Relaxed crystal structures

RbTaO3 (C2/m), relaxed in r2SCAN:
{"group": "C2/m", "cell": {"a": 9.614, "b": 8.52, "c": 8.169, "beta": 95.06}, "sites": [["Rb", "4g", 0, 0.234, 0], ["Rb", "4i", 0.3382, 0, 0.2608], ["Ta", "4h", 0, 0.1894, 0.5], ["Ta", "4i", 0.2604, 0, 0.6959], ["O", "4i", 0.1227, 0, 0.448], ["O", "4i", 0.3315, 0, 0.909], ["O", "8j", 0.1135, 0.34, 0.3977], ["O", "8j", 0.1197, 0.1672, 0.7111]]}
